Relaxed surfaces of InTl2Te6Ti15O12 (Amm2)

Miller indices refer to the conventional cell with roughly a = 4.1 Å, b = 4.1 Å, c = 74.7 Å. A slab's termination, or an adsorbate's site, needn't be the most stable one. Unless it was free, the lattice is the bulk crystal's, which may come from another functional.

A (001) slab (2 In, 24 O, 12 Te, 30 Ti and 4 Tl atoms), relaxed in r2SCAN with the first 60 atoms held:
72
Lattice="4.0467 0 0 0 8.1471 0 0 0 52.2167" pbc="T T F"
O 0 0 13.293
Ti 2.023 0 13.282
O 2.023 2.037 13.294
O 0 4.074 13.293
Ti 2.023 4.074 13.282
O 2.023 6.11 13.294
Ti 0 0 15.282
Ti 2.023 2.037 15.275
Ti 0 4.074 15.282
Ti 2.023 6.11 15.275
O 0 2.037 15.373
O 0 6.11 15.373
Te 2.023 0 17.357
Te 2.023 4.074 17.357
Tl 0 2.037 19.534
Tl 0 6.11 19.534
Te 2.023 0 21.697
Te 2.023 4.074 21.697
O 0 2.037 23.685
O 0 6.11 23.685
Ti 0 0 23.778
Ti 2.023 2.037 23.787
Ti 0 4.074 23.778
Ti 2.023 6.11 23.787
O 0 0 25.769
Ti 2.023 0 25.769
O 2.023 2.037 25.769
O 0 4.074 25.769
Ti 2.023 4.074 25.769
O 2.023 6.11 25.769
Ti 0 0 27.761
Ti 2.023 2.037 27.752
Ti 0 4.074 27.761
Ti 2.023 6.11 27.752
O 0 2.037 27.853
O 0 6.11 27.853
Te 2.023 0 29.841
Te 2.023 4.074 29.841
Tl 0 2.037 32.009
Tl 0 6.11 32.009
Te 2.023 0 34.177
Te 2.023 4.074 34.177
O 0 2.037 36.163
O 0 6.11 36.163
Ti 0 0 36.258
Ti 2.023 2.037 36.263
Ti 0 4.074 36.258
Ti 2.023 6.11 36.263
O 0 0 38.247
Ti 2.023 0 38.249
O 2.023 2.037 38.245
O 0 4.074 38.247
Ti 2.023 4.074 38.249
O 2.023 6.11 38.245
Ti 0 0 40.242
Ti 2.023 2.037 40.229
Ti 0 4.074 40.242
Ti 2.023 6.11 40.229
O 0 2.037 40.326
O 0 6.11 40.326
In 0 2.037 7.741
Te 2.023 4.099 9.208
Te 2.023 8.121 9.208
O 0 2.037 11.198
O 0 6.11 11.207
Ti 0 0 11.301
Ti 2.023 2.037 11.304
Ti 0 4.074 11.301
Ti 2.023 6.11 11.308
Te 2.023 0.011 42.289
Te 2.023 4.063 42.289
In 2.023 6.11 44.545

A (017) slab (3 In, 36 O, 18 Te, 45 Ti and 6 Tl atoms), relaxed in r2SCAN with the first 41 atoms held:
108
Lattice="4.0736 0 0 0 40.1012 0 0 0 27.5843" pbc="T T F"
Te 0 26.356 11.762
O 0 8.729 11.928
Ti 2.037 37.496 11.882
O 2.037 19.882 12.043
Ti 0 19.969 12.01
In 2.037 1.821 12.373
Te 0 13.252 12.383
Ti 2.037 24.401 12.5
Ti 0 6.862 12.633
O 2.037 35.647 12.58
Ti 0 35.659 12.575
O 2.037 6.784 12.663
Tl 2.037 29.095 12.891
Ti 2.037 11.3 13.12
Ti 0 22.547 13.2
O 2.037 22.546 13.2
Ti 2.037 33.794 13.279
Tl 2.037 15.994 13.511
O 2.037 38.335 13.728
Ti 0 9.442 13.822
O 2.037 9.446 13.82
Ti 0 38.216 13.773
Ti 2.037 20.691 13.9
Te 0 31.846 14.015
Ti 0 25.124 14.39
O 2.037 25.211 14.357
Ti 2.037 7.589 14.521
O 0 36.362 14.472
Te 0 18.737 14.638
Te 0 0.799 14.922
Ti 0 12.019 15.012
O 2.037 12.108 14.978
O 0 23.261 15.093
Te 0 5.662 15.249
O 2.037 34.417 15.207
Ti 0 34.502 15.175
Te 0 27.785 15.548
O 0 10.158 15.714
Ti 2.037 38.925 15.667
O 2.037 21.312 15.829
Ti 0 21.398 15.796
Te 0 37.411 6.999
Te 0 24.386 7.662
Te 0 11.292 8.287
Ti 2.037 35.992 8.265
In 2.037 39.682 8.258
O 2.037 34.025 8.452
Ti 2.037 22.96 8.879
Ti 0 34.168 8.888
Tl 2.037 26.909 9.005
O 2.037 20.986 9.055
Te 0 30.66 9.404
Ti 2.037 9.867 9.503
Ti 0 21.122 9.503
Tl 2.037 13.804 9.624
Ti 2.037 32.436 9.634
O 2.037 7.893 9.681
O 2.037 36.88 9.944
Te 0 17.608 10.017
Ti 0 36.741 9.958
Ti 0 8.038 10.133
Ti 2.037 19.385 10.226
Ti 0 23.682 10.586
O 2.037 23.797 10.574
Te 0 4.512 10.693
O 0 34.897 10.676
Ti 2.037 6.289 10.849
Te 0 39.483 11.031
Ti 0 10.586 11.214
O 2.037 10.701 11.198
O 0 21.825 11.294
Ti 0 33.053 11.395
O 2.037 32.931 11.455
Te 0 14.713 16.217
Ti 2.037 25.822 16.3
O 2.037 37.081 16.331
O 2.037 8.203 16.422
Ti 0 8.32 16.441
Ti 0 37.108 16.38
In 2.037 3.591 16.535
Tl 2.037 30.901 16.579
Ti 2.037 12.725 16.926
Ti 0 23.996 17.003
O 2.037 23.975 16.956
Ti 2.037 35.265 17.076
Tl 2.037 17.783 17.21
Ti 0 39.531 17.492
O 2.037 39.787 17.469
Ti 0 10.903 17.621
O 2.037 10.873 17.574
Ti 2.037 22.158 17.699
Te 0 33.339 17.876
Ti 0 26.428 18.105
O 2.037 26.676 18.101
Ti 2.037 9.044 18.313
O 0 37.84 18.286
Te 0 20.235 18.497
O 2.037 13.555 18.739
Ti 0 13.306 18.753
Ti 0 36.04 18.834
O 0 24.733 18.906
O 2.037 35.87 18.98
Te 0 7.154 19.064
O 0 11.608 19.524
Ti 0 22.939 19.458
O 2.037 22.766 19.603
Ti 0 9.791 20.071
O 2.037 9.667 20.214

A (017) slab (5 In, 60 O, 30 Te, 75 Ti and 10 Tl atoms), relaxed in r2SCAN with the first 41 atoms held:
180
Lattice="4.0736 0 0 0 40.1012 0 0 0 35.1561" pbc="T T F"
Te 0 27.785 15.548
O 0 10.158 15.714
Ti 2.037 38.925 15.667
O 2.037 21.312 15.829
Ti 0 21.398 15.796
In 2.037 3.251 16.159
Te 0 14.681 16.169
Ti 2.037 25.831 16.286
O 2.037 8.213 16.448
Ti 0 8.292 16.419
Ti 0 37.088 16.361
O 2.037 37.077 16.365
Tl 2.037 30.524 16.676
Ti 2.037 12.729 16.906
Ti 0 23.976 16.986
O 2.037 23.976 16.986
Ti 2.037 35.223 17.065
Tl 2.037 17.423 17.297
O 2.037 39.764 17.514
Ti 0 10.871 17.608
O 2.037 10.875 17.606
Ti 0 39.645 17.559
Ti 2.037 22.12 17.686
Te 0 33.275 17.801
O 2.037 26.64 18.143
Ti 0 26.553 18.176
Ti 2.037 9.019 18.307
O 0 37.791 18.258
Te 0 20.167 18.424
Te 0 2.229 18.708
Ti 0 13.448 18.798
O 2.037 13.538 18.764
O 0 24.69 18.879
Te 0 7.092 19.035
O 2.037 35.846 18.993
Ti 0 35.931 18.961
Te 0 29.214 19.334
Ti 2.037 0.253 19.453
O 0 11.588 19.5
O 2.037 22.741 19.615
Ti 0 22.827 19.582
Te 0 37.337 7.023
Te 0 24.34 7.668
Te 0 11.207 8.276
Ti 2.037 35.93 8.3
In 2.037 39.623 8.268
O 2.037 33.969 8.503
Ti 2.037 22.947 8.909
Ti 0 34.105 8.936
Tl 2.037 26.899 8.968
O 2.037 20.978 9.095
Te 0 30.635 9.427
Ti 2.037 9.843 9.536
Ti 0 21.109 9.533
Tl 2.037 13.76 9.587
O 2.037 7.87 9.714
Ti 2.037 32.391 9.695
Te 0 17.63 9.998
Ti 0 36.686 9.977
O 2.037 36.829 9.972
Ti 0 8.028 10.155
Ti 2.037 19.382 10.266
Ti 0 23.678 10.598
O 2.037 23.793 10.599
O 0 34.85 10.718
Te 0 4.472 10.774
Ti 2.037 6.271 10.891
Te 0 39.447 11.013
Ti 0 10.579 11.223
O 2.037 10.7 11.221
O 0 21.82 11.32
O 2.037 32.898 11.51
Ti 0 33.004 11.455
Te 0 26.393 11.679
O 0 8.72 11.945
Ti 2.037 37.468 11.897
Ti 0 19.958 12.039
O 2.037 19.858 12.09
In 2.037 1.883 12.242
Te 0 13.296 12.299
Ti 2.037 24.418 12.521
Ti 0 6.844 12.65
Ti 0 35.618 12.617
O 2.037 35.603 12.583
O 2.037 6.781 12.705
Tl 2.037 29.094 12.859
Ti 2.037 11.32 13.144
O 2.037 22.544 13.192
Ti 0 22.552 13.226
Ti 2.037 33.753 13.345
Tl 2.037 15.992 13.501
O 2.037 38.327 13.706
O 2.037 9.447 13.813
Ti 0 9.455 13.848
Ti 0 38.199 13.768
Ti 2.037 20.688 13.937
Te 0 31.757 14.035
O 2.037 25.239 14.339
Ti 0 25.127 14.399
O 0 36.347 14.48
Ti 2.037 7.588 14.558
Te 0 18.682 14.612
Te 0 0.797 14.88
Ti 0 12.023 15.023
O 2.037 12.14 14.961
O 0 23.263 15.092
Te 0 5.625 15.233
O 2.037 34.382 15.229
Ti 0 34.492 15.199
Te 0 16.11 19.97
In 2.037 4.638 20.124
Ti 2.037 27.264 20.076
Ti 0 38.51 20.144
O 2.037 9.639 20.233
Ti 0 9.723 20.21
O 2.037 38.507 20.156
Tl 2.037 31.831 20.528
Ti 2.037 14.158 20.7
Ti 0 25.405 20.765
O 2.037 25.41 20.778
Ti 2.037 36.657 20.852
Tl 2.037 18.727 21.154
O 2.037 1.086 21.299
Ti 0 0.976 21.362
Ti 0 12.3 21.385
O 2.037 12.305 21.399
Ti 2.037 23.558 21.472
Te 0 34.69 21.584
O 2.037 28.085 21.933
Ti 0 27.973 21.981
O 0 39.222 22.046
Ti 2.037 10.447 22.09
Te 0 21.585 22.205
Te 0 3.652 22.572
Ti 0 14.865 22.607
O 2.037 14.977 22.559
O 0 26.121 22.669
Te 0 8.466 22.817
O 2.037 37.262 22.784
Ti 0 37.38 22.759
Te 0 30.663 23.233
Ti 2.037 1.687 23.265
O 0 13.012 23.29
O 2.037 24.159 23.405
Ti 0 24.277 23.376
Te 0 17.553 23.865
Ti 2.037 28.682 23.899
O 2.037 39.93 23.911
O 2.037 11.045 24.025
Ti 0 11.162 23.983
Ti 0 39.955 23.967
Tl 2.037 33.776 24.125
Ti 2.037 15.572 24.526
O 2.037 26.823 24.538
Ti 0 26.845 24.597
Tl 2.037 20.665 24.744
Ti 2.037 38.111 24.657
Ti 0 2.278 25.091
O 2.037 2.504 25.084
In 2.037 7.815 25.22
Ti 0 13.731 25.218
O 2.037 13.711 25.158
Ti 2.037 25.001 25.279
Te 0 36.191 25.454
Ti 0 29.265 25.727
O 2.037 29.494 25.725
O 0 0.574 25.87
Ti 2.037 11.889 25.892
Te 0 23.078 26.07
Ti 0 16.147 26.356
O 2.037 16.377 26.355
Ti 0 38.879 26.414
O 0 27.558 26.503
O 2.037 38.712 26.56
Te 0 9.94 26.677
Ti 0 25.763 27.041
O 0 14.437 27.129
O 2.037 25.595 27.184
Ti 0 12.64 27.652
O 2.037 12.459 27.799

A (106) slab (3 In, 36 O, 18 Te, 45 Ti and 6 Tl atoms), relaxed in r2SCAN with the first 45 atoms held:
108
Lattice="4.0467 0 0 2.0233 39.4569 0 0 0 26.3057" pbc="T T F"
Ti 4.047 4.709 11.179
O 2.023 4.802 11.209
Te 4.047 11.446 11.231
Ti 4.047 17.834 11.17
O 2.023 17.93 11.201
Te 4.047 24.573 11.223
Ti 4.047 30.959 11.161
O 2.023 31.052 11.191
Te 2.023 37.765 11.236
Ti 2.023 0.31 11.888
Ti 2.023 13.425 11.876
Ti 2.023 26.553 11.868
O 2.023 2.194 12.502
Ti 4.047 2.183 12.498
Tl 2.023 8.758 12.498
O 2.023 15.318 12.493
Ti 4.047 15.318 12.493
Tl 2.023 21.882 12.489
O 2.023 28.444 12.484
Ti 4.047 28.445 12.484
In 4.047 35.369 12.598
Ti 2.023 4.085 13.118
Ti 2.023 17.212 13.109
Ti 2.023 30.341 13.102
Te 4.047 32.287 13.736
Te 4.047 6.058 13.76
O 2.023 12.705 13.784
Ti 4.047 12.802 13.815
Te 4.047 19.189 13.754
O 2.023 25.831 13.775
Ti 4.047 25.926 13.806
O 4.047 39.015 13.785
Ti 2.023 39.141 13.826
O 4.047 1.563 14.439
O 4.047 14.687 14.429
O 4.047 27.811 14.42
Ti 4.047 16.573 15.043
Ti 4.047 29.698 15.034
Ti 4.047 3.447 15.052
O 2.023 3.54 15.082
Te 4.047 10.185 15.105
O 2.023 16.669 15.075
Te 4.047 23.312 15.096
O 2.023 29.79 15.065
Te 2.023 36.503 15.109
Te 4.047 13.205 7.031
Te 4.047 26.294 7.037
Te 4.047 0.048 7.058
Ti 2.023 1.586 8.184
Ti 2.023 14.703 8.177
Ti 2.023 27.811 8.166
O 2.023 3.576 8.269
O 2.023 16.694 8.261
O 2.023 29.796 8.253
Tl 2.023 10.756 8.494
Tl 2.023 23.853 8.486
In 4.047 37.227 8.491
Ti 4.047 3.451 8.729
Ti 4.047 16.568 8.72
Ti 4.047 29.688 8.715
Te 4.047 33.196 9.036
Te 4.047 7.034 9.126
Te 4.047 20.156 9.115
Ti 2.023 31.457 9.346
Ti 2.023 5.236 9.37
Ti 2.023 18.356 9.36
O 2.023 0.825 9.926
Ti 4.047 0.948 9.935
O 2.023 13.948 9.917
Ti 4.047 14.068 9.927
O 2.023 27.07 9.91
Ti 4.047 27.185 9.921
O 4.047 15.951 10.546
O 4.047 29.071 10.539
O 4.047 2.829 10.555
Ti 2.023 25.296 15.749
Ti 2.023 12.177 15.76
Ti 4.047 38.509 15.777
O 2.023 0.928 16.345
Tl 2.023 7.127 16.287
O 2.023 14.056 16.335
Tl 2.023 20.242 16.288
O 2.023 27.174 16.325
Ti 4.047 0.909 16.393
Ti 4.047 14.038 16.381
Ti 4.047 27.151 16.37
In 4.047 33.932 16.431
Ti 2.023 2.785 16.999
Ti 2.023 15.91 16.991
Ti 2.023 29.032 16.984
O 2.023 11.404 17.614
Ti 4.047 11.655 17.612
O 2.023 24.519 17.602
Ti 4.047 24.771 17.602
O 4.047 37.724 17.629
Ti 2.023 37.995 17.647
Te 4.047 4.745 17.706
Te 4.047 17.866 17.703
Te 4.047 30.946 17.682
O 4.047 0.268 18.338
O 4.047 13.389 18.319
O 4.047 26.502 18.305
Ti 4.047 2.091 18.806
Ti 4.047 15.202 18.799
Ti 4.047 28.317 18.794
O 2.023 2.27 18.944
O 2.023 15.387 18.935
O 2.023 28.488 18.927

A (017) slab (3 In, 36 O, 18 Te, 45 Ti and 6 Tl atoms), relaxed in r2SCAN with the first 60 atoms held:
108
Lattice="4.0736 0 0 0 40.1012 0 0 0 29.5597" pbc="T T F"
Te 0 26.356 11.762
O 0 8.729 11.928
Ti 2.037 37.496 11.882
O 2.037 19.882 12.043
Ti 0 19.969 12.01
In 2.037 1.821 12.373
Te 0 13.252 12.383
Ti 2.037 24.401 12.5
Ti 0 6.862 12.633
O 2.037 35.647 12.58
Ti 0 35.659 12.575
O 2.037 6.784 12.663
Tl 2.037 29.095 12.891
Ti 2.037 11.3 13.12
Ti 0 22.547 13.2
O 2.037 22.546 13.2
Ti 2.037 33.794 13.279
Tl 2.037 15.994 13.511
O 2.037 38.335 13.728
Ti 0 9.442 13.822
O 2.037 9.446 13.82
Ti 0 38.216 13.773
Ti 2.037 20.691 13.9
Te 0 31.846 14.015
Ti 0 25.124 14.39
O 2.037 25.211 14.357
Ti 2.037 7.589 14.521
O 0 36.362 14.472
Te 0 18.737 14.638
Te 0 0.799 14.922
Ti 0 12.019 15.012
O 2.037 12.108 14.978
O 0 23.261 15.093
Te 0 5.662 15.249
O 2.037 34.417 15.207
Ti 0 34.502 15.175
Te 0 27.785 15.548
O 0 10.158 15.714
Ti 2.037 38.925 15.667
O 2.037 21.312 15.829
Ti 0 21.398 15.796
In 2.037 3.251 16.159
Te 0 14.681 16.169
Ti 2.037 25.831 16.286
O 2.037 8.213 16.448
Ti 0 8.292 16.419
Ti 0 37.088 16.361
O 2.037 37.077 16.365
Tl 2.037 30.524 16.676
Ti 2.037 12.729 16.906
Ti 0 23.976 16.986
O 2.037 23.976 16.986
Ti 2.037 35.223 17.065
Tl 2.037 17.423 17.297
O 2.037 39.764 17.514
Ti 0 10.871 17.608
O 2.037 10.875 17.606
Ti 0 39.645 17.559
Ti 2.037 22.12 17.686
Te 0 33.275 17.801
Te 0 36.427 6.675
Te 0 11.21 8.223
Ti 2.037 35.953 8.284
O 2.037 34.007 8.555
Ti 0 34.247 8.859
Tl 2.037 27.781 9.411
Ti 2.037 9.82 9.504
Tl 2.037 13.505 9.546
O 2.037 7.856 9.688
Te 0 30.523 9.654
Ti 2.037 32.406 9.654
O 2.037 36.927 9.909
Ti 0 36.777 10.033
Ti 0 8.016 10.134
O 2.037 23.784 10.596
Te 0 4.488 10.734
O 0 34.894 10.683
Ti 0 23.529 10.758
Ti 2.037 6.259 10.86
Te 0 39.459 11.113
Ti 0 10.569 11.202
O 2.037 10.705 11.184
O 0 21.738 11.294
Ti 0 33.042 11.413
O 2.037 32.95 11.455
Ti 0 26.593 18.138
O 2.037 26.658 18.102
Ti 2.037 9.071 18.307
O 0 37.876 18.257
Te 0 20.177 18.463
Ti 0 13.313 18.732
O 2.037 13.584 18.716
Ti 0 36.06 18.8
O 0 24.724 18.874
O 2.037 35.87 18.949
In 2.037 4.791 18.971
Te 0 7.076 19.137
O 0 11.623 19.533
O 2.037 22.723 19.636
Ti 0 22.832 19.558
Te 0 29.055 19.825
Ti 2.037 27.237 19.892
Ti 0 9.841 20.076
O 2.037 9.615 20.224
Ti 0 25.389 20.672
O 2.037 25.636 21.02
Ti 2.037 23.686 21.261
Te 0 23.008 22.782

A (017) slab (5 In, 60 O, 30 Te, 75 Ti and 10 Tl atoms), relaxed in r2SCAN with the first 60 atoms held:
180
Lattice="4.0736 0 0 0 40.1012 0 0 0 37.1315" pbc="T T F"
Te 0 27.785 15.548
O 0 10.158 15.714
Ti 2.037 38.925 15.667
O 2.037 21.312 15.829
Ti 0 21.398 15.796
In 2.037 3.251 16.159
Te 0 14.681 16.169
Ti 2.037 25.831 16.286
O 2.037 8.213 16.448
Ti 0 8.292 16.419
Ti 0 37.088 16.361
O 2.037 37.077 16.365
Tl 2.037 30.524 16.676
Ti 2.037 12.729 16.906
Ti 0 23.976 16.986
O 2.037 23.976 16.986
Ti 2.037 35.223 17.065
Tl 2.037 17.423 17.297
O 2.037 39.764 17.514
Ti 0 10.871 17.608
O 2.037 10.875 17.606
Ti 0 39.645 17.559
Ti 2.037 22.12 17.686
Te 0 33.275 17.801
O 2.037 26.64 18.143
Ti 0 26.553 18.176
Ti 2.037 9.019 18.307
O 0 37.791 18.258
Te 0 20.167 18.424
Te 0 2.229 18.708
Ti 0 13.448 18.798
O 2.037 13.538 18.764
O 0 24.69 18.879
Te 0 7.092 19.035
O 2.037 35.846 18.993
Ti 0 35.931 18.961
Te 0 29.214 19.334
Ti 2.037 0.253 19.453
O 0 11.588 19.5
O 2.037 22.741 19.615
Ti 0 22.827 19.582
In 2.037 4.68 19.945
Te 0 16.11 19.955
Ti 2.037 27.26 20.071
Ti 0 38.517 20.147
O 2.037 9.642 20.234
Ti 0 9.721 20.205
O 2.037 38.506 20.151
Tl 2.037 31.953 20.462
Ti 2.037 14.158 20.692
Ti 0 25.405 20.772
O 2.037 25.405 20.772
Ti 2.037 36.652 20.851
Tl 2.037 18.853 21.083
Ti 0 0.973 21.344
O 2.037 1.092 21.299
Ti 0 12.301 21.393
O 2.037 12.304 21.392
Ti 2.037 23.55 21.472
Te 0 34.704 21.587
Te 0 36.53 6.779
Te 0 11.061 8.203
Ti 2.037 35.915 8.322
O 2.037 33.969 8.571
Ti 0 34.202 8.898
Tl 2.037 27.78 9.381
Ti 2.037 9.739 9.534
Tl 2.037 13.421 9.479
O 2.037 7.782 9.734
Te 0 30.515 9.67
Ti 2.037 32.383 9.696
O 2.037 36.888 9.943
Ti 0 36.744 10.022
Ti 0 7.939 10.168
O 2.037 23.801 10.563
Ti 0 23.597 10.72
O 0 34.868 10.709
Te 0 4.457 10.762
Ti 2.037 6.208 10.929
Te 0 39.434 11.062
Ti 0 10.51 11.208
O 2.037 10.649 11.199
O 0 21.806 11.246
Ti 0 33.012 11.442
O 2.037 32.93 11.497
Te 0 26.334 11.669
O 0 8.669 11.95
Ti 2.037 37.502 11.894
O 2.037 19.87 12.046
Ti 0 20.106 12.046
In 2.037 1.664 12.189
Te 0 13.248 12.251
Ti 2.037 24.365 12.479
Ti 0 35.641 12.595
O 2.037 35.618 12.578
O 2.037 6.739 12.735
Ti 0 6.809 12.681
Tl 2.037 29.046 13.019
Ti 2.037 11.293 13.129
Ti 0 22.531 13.156
O 2.037 22.551 13.22
Ti 2.037 33.773 13.332
Tl 2.037 15.819 13.702
O 2.037 38.325 13.724
Ti 0 9.436 13.847
O 2.037 9.428 13.811
Ti 0 38.21 13.753
Ti 2.037 20.696 13.868
Te 0 31.782 14.028
O 2.037 25.226 14.34
Ti 0 25.093 14.402
Te 0 18.706 14.544
O 0 36.356 14.47
Ti 2.037 7.575 14.57
Te 0 0.802 14.902
O 2.037 12.14 14.946
Ti 0 12.009 15.014
O 0 23.249 15.088
O 2.037 34.394 15.219
Ti 0 34.503 15.195
Te 0 5.616 15.269
Ti 0 27.986 21.948
O 2.037 28.08 21.911
O 0 39.215 22.045
Ti 2.037 10.483 22.094
Te 0 21.584 22.219
O 2.037 14.994 22.545
Ti 0 14.89 22.59
Te 0 3.564 22.658
O 0 26.124 22.669
Ti 0 37.348 22.741
In 2.037 6.047 22.772
Te 0 8.555 22.848
O 2.037 37.263 22.765
Te 0 30.696 23.087
Ti 2.037 1.623 23.312
O 0 13.051 23.293
O 2.037 24.156 23.409
Ti 0 24.265 23.382
Te 0 17.591 23.821
Ti 2.037 28.711 23.792
O 2.037 39.875 23.927
Ti 0 11.232 24.01
Ti 0 39.907 23.977
O 2.037 11.074 24.052
Ti 2.037 15.622 24.503
Ti 0 26.839 24.542
O 2.037 26.856 24.552
Tl 2.037 33.372 24.737
Ti 2.037 38.046 24.65
Tl 2.037 20.626 24.782
O 2.037 2.432 25.145
Ti 0 2.183 25.173
Ti 0 13.784 25.224
O 2.037 13.769 25.158
Ti 2.037 24.967 25.242
Te 0 36.128 25.391
In 2.037 7.94 25.484
O 2.037 29.531 25.624
Ti 0 29.479 25.669
O 0 0.471 25.904
Ti 2.037 11.964 25.903
Te 0 23.063 26.084
Ti 0 16.225 26.325
O 2.037 16.448 26.325
O 0 27.609 26.416
Ti 0 38.765 26.424
O 2.037 38.617 26.563
Te 0 9.969 26.729
O 0 14.519 27.129
Ti 0 25.723 27.126
O 2.037 25.611 27.181
Te 0 31.964 27.339
Ti 2.037 30.113 27.411
Ti 0 12.738 27.662
O 2.037 12.516 27.809
Ti 0 28.281 28.208
O 2.037 28.527 28.557
Ti 2.037 26.578 28.803
Te 0 25.874 30.305

A (015) slab (3 In, 36 O, 18 Te, 45 Ti and 6 Tl atoms), relaxed in r2SCAN with the first 41 atoms held:
108
Lattice="4.0736 0 0 0 38.8568 0 0 0 27.3864" pbc="T T F"
Ti 0 20.398 11.54
O 2.037 20.308 11.564
O 0 35.42 11.681
Ti 2.037 11.662 11.8
Te 0 26.779 11.915
O 2.037 33.412 12.222
Ti 0 33.5 12.198
Ti 0 9.745 12.317
O 2.037 9.748 12.316
Ti 2.037 24.761 12.459
Te 0 1.036 12.57
Tl 2.037 16.296 12.646
Ti 2.037 7.832 12.833
Ti 0 22.847 12.975
O 2.037 22.847 12.975
Ti 2.037 37.854 13.12
Tl 2.037 29.394 13.305
Te 0 5.844 13.369
Ti 2.037 20.932 13.492
O 2.037 35.946 13.634
Ti 0 35.958 13.631
O 2.037 12.285 13.728
Ti 0 12.193 13.753
In 2.037 3.355 14.04
Te 0 18.916 14.035
Ti 2.037 34.033 14.15
O 0 10.273 14.271
Ti 0 25.296 14.411
O 2.037 25.386 14.386
Te 0 32.023 14.692
Ti 0 8.346 14.79
O 2.037 8.265 14.812
O 0 23.374 14.929
O 2.037 38.509 15.039
Ti 0 38.386 15.072
Te 0 14.73 15.164
Ti 0 21.451 15.447
O 2.037 21.362 15.471
O 0 36.473 15.588
Ti 2.037 12.715 15.707
Te 0 27.832 15.822
Te 0 12.146 6.995
Te 0 25.224 7.645
O 2.037 8.627 8.058
Ti 2.037 10.599 8.06
Te 0 38.394 8.332
Te 0 5.283 8.541
Ti 0 8.692 8.508
Tl 2.037 14.533 8.525
O 2.037 21.7 8.699
Ti 2.037 23.681 8.715
Ti 2.037 6.921 9.054
Ti 0 21.787 9.156
Tl 2.037 27.585 9.215
Te 0 18.256 9.304
O 2.037 34.808 9.363
Ti 2.037 36.79 9.373
In 2.037 1.773 9.705
Ti 2.037 19.994 9.707
Ti 0 11.147 9.829
O 2.037 11.252 9.832
Ti 0 34.89 9.824
Te 0 31.365 9.953
O 0 9.22 10.353
Ti 2.037 33.098 10.365
Ti 0 24.231 10.484
O 2.037 24.347 10.484
O 2.037 7.187 10.92
Ti 0 7.289 10.893
O 0 22.315 11.007
Ti 0 37.333 11.15
O 2.037 37.447 11.145
Te 0 13.726 11.194
O 2.037 34.443 16.121
Ti 0 34.588 16.129
Ti 0 10.82 16.242
O 2.037 10.806 16.19
Ti 2.037 25.805 16.379
Tl 2.037 17.737 16.503
Te 0 2.136 16.574
Ti 2.037 8.928 16.747
Ti 0 23.919 16.902
O 2.037 23.903 16.853
Ti 2.037 0.056 17.06
Tl 2.037 30.831 17.144
Te 0 6.887 17.326
Ti 2.037 22.023 17.415
O 2.037 37.008 17.516
Ti 0 13.126 17.575
O 2.037 13.376 17.591
Ti 0 37.028 17.573
Te 0 20.029 18.023
In 2.037 4.48 18.141
Ti 2.037 35.123 18.07
O 0 11.361 18.213
Ti 0 26.233 18.235
O 2.037 26.48 18.255
Ti 0 9.519 18.564
O 2.037 9.314 18.699
Te 0 33.121 18.675
Ti 0 0.458 18.945
O 0 24.468 18.868
O 2.037 0.713 18.952
Ti 0 22.629 19.242
O 2.037 22.441 19.369
O 0 37.548 19.547
Ti 0 35.701 19.897
O 2.037 35.523 20.027

A (013) slab (3 In, 36 O, 18 Te, 45 Ti and 6 Tl atoms), relaxed in r2SCAN with the first 45 atoms held:
108
Lattice="4.0736 0 0 0 38.0046 0 0 0 27.6716" pbc="T T F"
Ti 2.037 9.769 11.678
Ti 0 22.416 11.681
O 2.037 22.508 11.666
Ti 2.037 35.04 11.688
Ti 0 7.809 11.995
O 2.037 7.812 11.995
O 0 20.451 11.999
Ti 0 33.102 12.002
O 2.037 33.09 12.004
Ti 2.037 5.854 12.311
O 2.037 18.394 12.332
Ti 0 18.485 12.317
Ti 2.037 31.134 12.321
Te 0 3.82 12.64
Te 0 29.078 12.653
Tl 2.037 14.291 12.996
In 2.037 1.276 13.052
Te 0 24.794 13.346
Ti 0 10.097 13.675
O 2.037 10.191 13.659
Ti 2.037 22.731 13.68
Ti 0 35.369 13.685
O 2.037 35.495 13.665
O 0 8.133 13.992
Ti 0 20.774 13.997
O 2.037 20.774 13.997
O 0 33.413 14.001
O 2.037 6.081 14.324
Ti 0 6.164 14.311
Ti 2.037 18.816 14.313
O 2.037 31.36 14.334
Ti 0 31.45 14.319
Te 0 16.755 14.647
Tl 2.037 27.253 14.998
Te 0 12.475 15.339
Te 0 37.771 15.346
Ti 2.037 10.415 15.673
Ti 0 23.063 15.676
O 2.037 23.155 15.661
Ti 2.037 35.687 15.683
Ti 0 8.455 15.99
O 2.037 8.459 15.989
O 0 21.097 15.994
Ti 0 33.748 15.997
O 2.037 33.736 15.999
Te 0 35.938 6.915
Te 0 10.775 6.963
O 2.037 7.154 7.647
O 2.037 32.316 7.64
Te 0 3.814 7.723
Ti 2.037 9.113 7.848
Ti 2.037 34.295 7.848
Ti 0 7.159 8.097
Te 0 28.726 8.124
Ti 0 32.398 8.112
In 2.037 0.042 8.532
Ti 2.037 5.353 8.456
Ti 2.037 30.513 8.492
Tl 2.037 12.987 8.724
Te 0 23.687 8.943
O 2.037 20.09 9.634
Ti 0 9.466 9.666
O 2.037 9.567 9.68
Ti 0 34.693 9.66
O 2.037 34.804 9.673
Ti 2.037 22.065 9.843
Te 0 16.594 9.871
O 0 7.495 9.986
O 0 32.733 10.001
Ti 0 20.126 10.101
Tl 2.037 26.386 10.108
O 2.037 5.406 10.341
Ti 0 5.518 10.326
Ti 0 30.765 10.341
O 2.037 30.696 10.364
Ti 2.037 18.284 10.45
Te 0 37.137 11.244
Te 0 11.887 11.292
Ti 2.037 6.532 16.319
O 2.037 19.017 16.313
Ti 0 19.161 16.334
Ti 2.037 31.817 16.343
Te 0 4.437 16.679
Te 0 29.741 16.761
Tl 2.037 15.311 16.958
In 2.037 1.992 17.202
Te 0 25.454 17.455
Ti 0 10.618 17.569
O 2.037 10.87 17.615
Ti 0 35.908 17.584
O 2.037 36.17 17.624
Ti 2.037 23.35 17.715
O 0 8.798 18.016
Ti 0 21.423 18.027
O 2.037 21.413 17.969
O 0 34.096 18.029
Ti 0 6.933 18.186
Ti 0 32.234 18.215
O 2.037 6.708 18.302
Ti 2.037 19.481 18.321
O 2.037 32.008 18.339
Te 0 17.427 18.712
Tl 2.037 27.855 18.712
Ti 0 23.554 19.629
O 2.037 23.806 19.667
O 0 21.733 20.047
Ti 0 19.861 20.2
O 2.037 19.67 20.31
